Relaxed point defects in SiMgAs2 (I-42d)

Each is one defect in a periodic cell, named by the atoms that it adds and removes. Nearby atoms may have rearranged, and its site needn't be the most stable one. Unless it was free, the lattice is the bulk crystal's, which may come from another functional.

Li in place of one Mg atom (As24LiMg11Si12, charge -1), relaxed in r2SCAN:
48
Lattice="-8.8744 2.9581 -5.3456 -2.9581 8.8744 5.3456 2.9581 8.8744 -5.3456" pbc="T T T"
Si -5.914 11.832 -10.673
Si -5.89 8.878 -7.99
Mg -2.998 11.815 -7.958
Si -5.935 14.789 -7.996
As -7.407 7.613 -6.677
As -4.483 10.157 -6.595
As -7.342 13.522 -6.602
Si -2.96 8.87 -5.366
Li -5.924 11.845 -5.363
Mg -5.923 5.913 -5.349
Si -8.871 8.889 -5.325
Mg -0.014 11.829 -5.325
Si -2.962 14.793 -5.335
Mg -5.911 17.743 -5.343
As -7.589 10.413 -4.083
As -4.241 13.259 -4.1
As -7.606 4.442 -3.989
As -4.218 7.387 -4.017
As 1.699 7.39 -3.988
As -1.675 10.319 -3.987
As -7.609 16.269 -4.001
Si -2.957 5.909 -2.681
Mg -5.933 8.916 -2.744
Si -8.871 11.814 -2.704
Si -2.964 11.85 -2.717
Mg -5.893 14.742 -2.736
Mg 0 14.795 -2.668
Mg 0.051 8.897 -2.61
As -7.373 7.198 -1.353
As -4.444 10.583 -1.362
As -4.439 16.466 -1.358
As -1.486 1.258 -1.318
As -4.435 4.66 -1.331
As -1.477 7.174 -1.338
As -10.351 10.575 -1.33
As -7.403 13.096 -1.346
As -1.49 13.098 -1.34
Mg -2.957 8.893 -0.029
Si -5.927 11.83 -0.01
Si 0.006 11.835 -0.016
Mg -2.952 14.798 0.005
As -1.268 4.436 1.341
As -4.632 7.409 1.328
As -1.274 10.361 1.333
As -4.647 13.304 1.332
As -7.195 10.366 1.355
Si -5.915 8.868 2.664
Mg -2.964 11.828 2.681

Li in place of one Mg atom (As24LiMg11Si12, charge +1), loosely relaxed in r2SCAN:
48
Lattice="-8.8744 2.9581 -5.3456 -2.9581 8.8744 5.3456 2.9581 8.8744 -5.3456" pbc="T T T"
Si -5.916 11.835 -10.579
Si -6.01 8.699 -8.079
Mg -3.097 11.827 -7.599
As -7.439 7.275 -6.924
As -7.471 13.665 -6.83
As -4.839 9.919 -6.364
Li -5.825 12.285 -5.697
Si -8.625 8.767 -5.586
Mg -5.977 5.882 -5.261
Si -3.047 8.779 -5.198
Mg 0.079 11.888 -5.096
As -6.885 10.197 -4.79
As -4.244 13.305 -4.112
As -7.572 16.291 -4.103
As 1.669 7.328 -4.013
As -1.776 10.33 -3.957
As -4.221 7.244 -3.888
As -7.583 4.383 -3.839
Mg -5.886 8.885 -2.75
Mg -5.893 14.796 -2.801
Si -8.83 6.013 -2.654
Mg 0.014 8.874 -2.699
Si -3.041 11.867 -2.681
Si -2.913 5.794 -2.596
Si -3.01 17.789 -2.561
Si -9.06 12.212 -2.431
As -1.38 7.108 -1.384
As -1.541 13.189 -1.409
As -7.333 7.246 -1.305
As -10.329 10.63 -1.311
As -4.503 10.58 -1.302
As -7.325 13.162 -1.316
As -4.567 16.507 -1.331
As -1.516 1.269 -1.182
As -4.383 4.644 -1.153
Mg -2.987 8.772 -0.129
Si -0.013 11.943 -0.122
Mg -8.806 8.938 0.009
Mg -3.05 14.811 -0.026
Si -5.875 5.991 0.081
Si -5.994 11.79 0.102
As -1.191 10.267 1.133
As -1.05 4.617 1.341
As -4.653 13.25 1.332
As -4.652 7.497 1.421
As -7.303 10.415 1.538
Mg -3.079 11.567 2.502
Mg -2.908 5.981 2.623

Li in place of one Mg atom (As24LiMg11Si12, charge +3), loosely relaxed in r2SCAN:
48
Lattice="-8.8744 2.9581 -5.3456 -2.9581 8.8744 5.3456 2.9581 8.8744 -5.3456" pbc="T T T"
Si -5.922 11.812 -10.567
Si -5.961 8.629 -8.077
Mg -3.047 11.774 -7.644
As -7.651 13.779 -6.979
As -7.414 7.251 -6.915
As -4.803 9.9 -6.4
Li -5.728 12.348 -6.079
Si -8.549 8.797 -5.615
Si -2.935 14.85 -5.252
Mg -5.983 5.884 -5.193
Si -3.019 8.774 -5.167
Mg 0.102 11.916 -5.138
As -6.826 10.314 -4.897
As -4.278 13.24 -4.187
As -7.517 16.25 -4.103
As 1.716 7.274 -3.994
As -1.777 10.401 -3.952
As -7.612 4.353 -3.792
As -4.243 7.291 -3.839
Mg -5.923 8.969 -2.764
Mg -5.874 14.748 -2.764
Si -8.822 6.052 -2.681
Mg 0.023 8.766 -2.718
Si -2.931 5.794 -2.577
Si -3.083 11.881 -2.626
Si -3.013 17.777 -2.529
Si -9.078 12.246 -2.365
As -1.417 7.117 -1.352
As -1.499 13.19 -1.42
As -7.324 7.253 -1.327
As -10.33 10.637 -1.287
As -4.526 10.586 -1.266
As -7.325 13.174 -1.259
As -4.542 16.487 -1.278
As -1.522 1.244 -1.152
As -4.42 4.637 -1.173
Mg -3.026 8.762 -0.093
Mg -8.804 8.936 -0.005
Si -0.059 11.949 -0.028
Mg -3.048 14.78 0.02
Si -6.009 11.789 0.152
As -1.199 10.232 1.162
As -1.052 4.674 1.293
As -4.689 7.475 1.444
As -4.659 13.243 1.368
As -7.298 10.372 1.539
Mg -3.091 11.55 2.542
Mg -2.887 6.017 2.618

Li in place of one Mg atom (As24LiMg11Si12, atomic moments summing to 0.5 μB), relaxed in r2SCAN:
48
Lattice="-8.8744 2.9581 -5.3456 -2.9581 8.8744 5.3456 2.9581 8.8744 -5.3456" pbc="T T T"
Si -5.91 11.836 -10.68
Si -5.893 8.873 -7.982
Mg -2.995 11.819 -7.961
Si -5.904 14.796 -7.994
As -7.398 7.602 -6.672
As -4.461 10.138 -6.591
As -7.367 13.545 -6.611
Li -5.922 11.82 -5.373
Mg -5.918 5.911 -5.337
Si -8.867 8.87 -5.329
Si -2.943 8.852 -5.345
Mg -0.004 11.83 -5.337
As -7.603 10.409 -4.079
As -4.238 13.274 -4.122
As -7.603 4.437 -3.985
As -4.21 7.381 -4.007
As 1.713 7.389 -3.989
As -1.669 10.335 -3.987
As -7.606 16.273 -4.004
Si -2.955 5.898 -2.677
Mg -5.91 8.914 -2.746
Si -8.881 11.835 -2.703
Si -2.972 11.838 -2.709
Mg -5.904 14.739 -2.731
Mg 0.041 8.858 -2.614
As -7.37 7.222 -1.351
As -4.455 10.583 -1.357
As -1.488 13.11 -1.363
As -4.438 16.46 -1.361
As -1.486 1.258 -1.318
As -4.435 4.652 -1.335
As -1.484 7.164 -1.326
As -10.351 10.577 -1.339
As -7.409 13.105 -1.346
Si -5.905 5.93 -0.008
Mg -8.872 8.884 0.004
Mg -2.967 8.887 -0.031
Si -5.936 11.84 -0.008
Si -0.021 11.856 0.001
Mg -2.954 14.792 0.011
As -1.272 4.429 1.349
As -4.643 7.411 1.336
As -1.289 10.363 1.324
As -4.648 13.301 1.334
As -7.197 10.369 1.357
Mg -2.953 5.931 2.666
Si -5.92 8.877 2.668
Mg -2.969 11.827 2.683

Li in place of one Mg atom (As24LiMg11Si12, charge +2, atomic moments summing to 0.5 μB), loosely relaxed in r2SCAN:
48
Lattice="-8.8744 2.9581 -5.3456 -2.9581 8.8744 5.3456 2.9581 8.8744 -5.3456" pbc="T T T"
Si -5.925 11.818 -10.554
Si -5.981 8.659 -8.067
Mg -3.03 11.787 -7.616
As -7.418 7.261 -6.898
As -7.61 13.77 -6.939
As -4.793 9.897 -6.388
Li -5.719 12.318 -6.065
Si -8.578 8.793 -5.595
Mg -5.979 5.88 -5.193
Si -3.024 8.763 -5.18
Mg 0.088 11.902 -5.117
As -6.843 10.299 -4.878
As -4.292 13.268 -4.182
As -7.548 16.267 -4.102
As 1.688 7.288 -3.99
As -1.766 10.356 -3.956
As -7.598 4.351 -3.781
As -4.224 7.274 -3.845
Mg -5.914 8.952 -2.779
Mg -5.882 14.763 -2.784
Si -8.803 6.051 -2.661
Mg -0.005 8.795 -2.713
Si -3.079 11.864 -2.684
Si -2.922 5.792 -2.576
Si -3.008 17.773 -2.537
Si -9.073 12.236 -2.381
As -1.536 13.186 -1.44
As -1.402 7.104 -1.349
As -7.32 7.266 -1.308
As -10.332 10.638 -1.285
As -4.519 10.584 -1.289
As -7.331 13.18 -1.271
As -4.556 16.484 -1.308
As -1.518 1.25 -1.156
As -4.392 4.639 -1.152
Mg -3.027 8.765 -0.116
Si -0.075 11.959 -0.051
Mg -8.805 8.941 0.011
Mg -3.047 14.79 -0.002
Si -5.886 5.977 0.082
Si -5.998 11.792 0.125
As -1.21 10.24 1.159
As -1.048 4.646 1.325
As -4.673 7.475 1.437
As -4.656 13.247 1.358
As -7.287 10.389 1.541
Mg -3.086 11.567 2.544
Mg -2.894 6.005 2.626
